Relaxed structures: F-43m ZnSe(110) on P63/mmc AgAlO2(10-10)

3 cells of ZnSe(110) on 2 of AgAlO2(10-10), with [001] along [1-210]; the film is strained by +2.1% and +1.7% in the plane and −1.1% along its normal. The learned potential PET-MAD placed the film on the substrate, for up to three pairs of terminations. DFT then relaxed up to 6 Å on each side of the interface, with the rest of the substrate held and the rest of the film rigid, and the same atoms of each slab alone.

The interface (32 Ag, 32 Al, 64 O, 30 Se and 30 Zn atoms), relaxed in r2SCAN+rVV10:
188
Lattice="5.7384 0 0 0 12.2236 0 0 0 53.76" pbc="T T F"
Ag 0.002 3.053 7.377
Ag 2.872 3.053 7.377
O 2.868 0.948 7.558
O 5.737 0.948 7.558
O 2.867 5.158 7.558
O 5.737 5.158 7.558
Al 1.434 0.211 8.395
Al 4.303 0.211 8.395
Al 1.434 5.895 8.394
Al 4.303 5.895 8.394
O 2.868 7.041 9.097
O 5.737 7.041 9.097
Ag 0.001 9.167 9.098
Ag 2.87 9.167 9.098
O 2.868 11.29 9.098
O 5.737 11.29 9.098
Ag 1.435 3.055 9.975
Ag 4.304 3.055 9.975
O 1.435 0.957 10.083
O 4.304 0.957 10.083
O 1.434 5.152 10.083
O 4.303 5.152 10.083
Al 0 6.134 10.847
Al 2.869 6.134 10.847
Al 0 12.2 10.848
Al 2.869 12.2 10.848
Ag 1.436 9.167 11.634
Ag 4.305 9.167 11.634
O 1.435 7.079 11.663
O 4.304 7.079 11.663
O 1.434 11.254 11.663
O 4.303 11.254 11.663
O 0 0.942 12.504
O 2.869 0.942 12.504
Ag 0.001 3.056 12.48
Ag 2.87 3.056 12.48
O 0 5.169 12.504
O 2.869 5.169 12.504
Al 1.435 0 13.325
Al 4.304 0 13.325
Al 1.435 6.112 13.325
Al 4.304 6.112 13.325
O 0 7.065 14.154
O 2.869 7.065 14.154
Ag 0 9.168 14.154
Ag 2.869 9.168 14.154
O 0 11.27 14.154
O 2.869 11.27 14.154
O 1.435 0.954 14.982
O 4.304 0.954 14.982
Ag 1.435 3.056 14.982
Ag 4.304 3.056 14.982
O 1.435 5.158 14.982
O 4.304 5.158 14.982
Al 0 0 15.81
Al 2.869 0 15.81
Al 0 6.112 15.81
Al 2.869 6.112 15.81
O 1.435 7.065 16.639
O 4.304 7.065 16.639
Ag 1.435 9.168 16.639
Ag 4.304 9.168 16.639
O 1.435 11.27 16.639
O 4.304 11.27 16.639
O 0 0.954 17.467
O 2.869 0.954 17.467
Ag 0 3.056 17.467
Ag 2.869 3.056 17.467
O 0 5.158 17.467
O 2.869 5.158 17.467
Al 1.435 0 18.295
Al 4.304 0 18.295
Al 1.435 6.112 18.295
Al 4.304 6.112 18.295
O 0 7.065 19.123
O 2.869 7.065 19.123
Ag 0 9.168 19.123
Ag 2.869 9.168 19.123
O 0 11.27 19.123
O 2.869 11.27 19.123
O 1.435 0.954 19.952
O 4.304 0.954 19.952
Ag 1.435 3.056 19.952
Ag 4.304 3.056 19.952
O 1.435 5.158 19.952
O 4.304 5.158 19.952
Al 0 0 20.78
Al 2.869 0 20.78
Al 0 6.112 20.78
Al 2.869 6.112 20.78
O 1.432 7.058 21.608
O 4.306 7.058 21.604
Ag 1.431 9.168 21.611
Ag 4.302 9.168 21.621
O 1.432 11.278 21.608
O 4.306 11.277 21.604
O 2.87 0.966 22.441
O 5.737 0.964 22.444
O 2.87 5.146 22.44
O 5.737 5.148 22.444
Ag 0 3.056 22.489
Ag 2.87 3.056 22.486
Al 1.43 0.024 23.255
Al 4.308 0.022 23.256
Al 1.43 6.088 23.255
Al 4.308 6.089 23.256
O 2.878 7.066 24.027
O 2.878 11.27 24.026
O 5.727 7.059 24.07
Ag 0.006 9.168 24.112
Ag 2.84 9.168 24.101
O 5.728 11.276 24.07
O 4.299 0.947 24.995
O 1.442 0.964 24.965
Ag 1.436 3.055 25.049
O 1.442 5.147 24.965
O 4.298 5.164 24.994
Ag 4.304 3.055 25.06
Al 0.023 6.218 25.742
Al 2.847 6.268 25.675
Al 0.023 12.117 25.743
Al 2.847 12.066 25.675
O 1.455 7.044 26.494
Ag 4.242 9.166 26.526
O 1.456 11.289 26.493
O 4.266 6.972 26.619
O 4.266 11.36 26.618
Ag 1.444 9.167 26.689
Se 0.125 1.147 28.417
Se 0.124 4.957 28.415
Zn 4.538 6.989 28.637
Zn 4.537 11.339 28.638
Se 5.638 9.164 28.912
Zn 4.646 3.052 29.069
Zn 1.459 0.987 30.461
Zn 1.459 5.111 30.46
Se 2.896 7.08 30.455
Se 2.896 11.242 30.455
Se 2.831 3.049 30.571
Zn 1.588 9.161 30.607
Se 0.023 1.011 32.459
Zn 4.366 3.047 32.505
Se 0.024 5.083 32.458
Zn 4.351 7.115 32.455
Se 0.024 9.159 32.519
Zn 4.351 11.202 32.455
Zn 1.487 1.009 34.443
Se 2.894 3.046 34.443
Zn 1.487 5.084 34.443
Se 2.894 7.121 34.443
Zn 1.487 9.158 34.443
Se 2.894 11.195 34.443
Se 0.025 1.009 36.415
Zn 4.356 3.046 36.416
Se 0.025 5.083 36.415
Zn 4.356 7.121 36.416
Se 0.025 9.158 36.415
Zn 4.356 11.195 36.416
Zn 1.487 1.009 38.388
Se 2.894 3.046 38.388
Zn 1.487 5.084 38.388
Se 2.894 7.121 38.388
Zn 1.487 9.158 38.388
Se 2.894 11.195 38.388
Se 0.025 1.009 40.361
Zn 4.356 3.046 40.361
Se 0.025 5.083 40.361
Zn 4.356 7.121 40.361
Se 0.025 9.158 40.361
Zn 4.356 11.195 40.361
Zn 1.496 1.016 42.31
Se 2.909 3.052 42.345
Zn 1.496 5.09 42.31
Se 2.909 7.126 42.345
Zn 1.496 9.165 42.31
Se 2.909 11.201 42.345
Se 0.021 1.018 44.293
Se 0.021 5.093 44.293
Se 0.021 9.167 44.293
Zn 4.351 3.056 44.371
Zn 4.351 7.131 44.371
Zn 4.351 11.206 44.371
Zn 1.902 1.02 45.787
Zn 1.902 5.094 45.787
Zn 1.902 9.169 45.787
Se 3.004 3.057 46.398
Se 3.004 7.131 46.398
Se 3.004 11.206 46.398

The strained slab of F-43m ZnSe(110) alone (30 Se and 30 Zn atoms), relaxed in r2SCAN+rVV10:
60
Lattice="5.7384 0 0 0 12.2236 0 0 0 32" pbc="T T F"
Se 0.128 1.013 7.004
Se 0.127 5.087 7.004
Se 0.128 9.164 7.004
Zn 4.765 3.05 7.615
Zn 4.766 7.126 7.614
Zn 4.766 11.2 7.615
Zn 1.476 1.012 9.032
Zn 1.476 5.088 9.03
Zn 1.477 9.162 9.03
Se 2.884 3.049 9.11
Se 2.885 7.123 9.11
Se 2.885 11.198 9.113
Se 0.034 1.008 11.058
Zn 4.361 3.046 11.091
Se 0.035 5.083 11.057
Zn 4.36 7.12 11.091
Se 0.035 9.156 11.058
Zn 4.359 11.194 11.091
Zn 1.48 1.002 13.041
Se 2.887 3.039 13.041
Zn 1.48 5.077 13.041
Se 2.887 7.114 13.041
Zn 1.48 9.151 13.041
Se 2.887 11.188 13.041
Se 0.018 1.002 15.014
Zn 4.349 3.039 15.014
Se 0.018 5.076 15.014
Zn 4.349 7.114 15.014
Se 0.018 9.151 15.014
Zn 4.349 11.188 15.014
Zn 1.48 1.002 16.987
Se 2.887 3.039 16.986
Zn 1.48 5.077 16.987
Se 2.887 7.114 16.986
Zn 1.48 9.151 16.987
Se 2.887 11.188 16.986
Se 0.018 1.002 18.959
Zn 4.349 3.039 18.96
Se 0.018 5.076 18.959
Zn 4.349 7.114 18.96
Se 0.018 9.151 18.959
Zn 4.349 11.188 18.96
Zn 1.489 1.008 20.909
Se 2.902 3.045 20.944
Zn 1.489 5.083 20.909
Se 2.902 7.119 20.944
Zn 1.489 9.158 20.909
Se 2.902 11.194 20.944
Se 0.014 1.011 22.891
Se 0.014 5.086 22.891
Se 0.014 9.16 22.891
Zn 4.344 3.049 22.97
Zn 4.344 7.124 22.97
Zn 4.344 11.198 22.97
Zn 1.895 1.013 24.386
Zn 1.895 5.087 24.386
Zn 1.895 9.162 24.386
Se 2.997 3.05 24.996
Se 2.997 7.124 24.996
Se 2.997 11.199 24.996
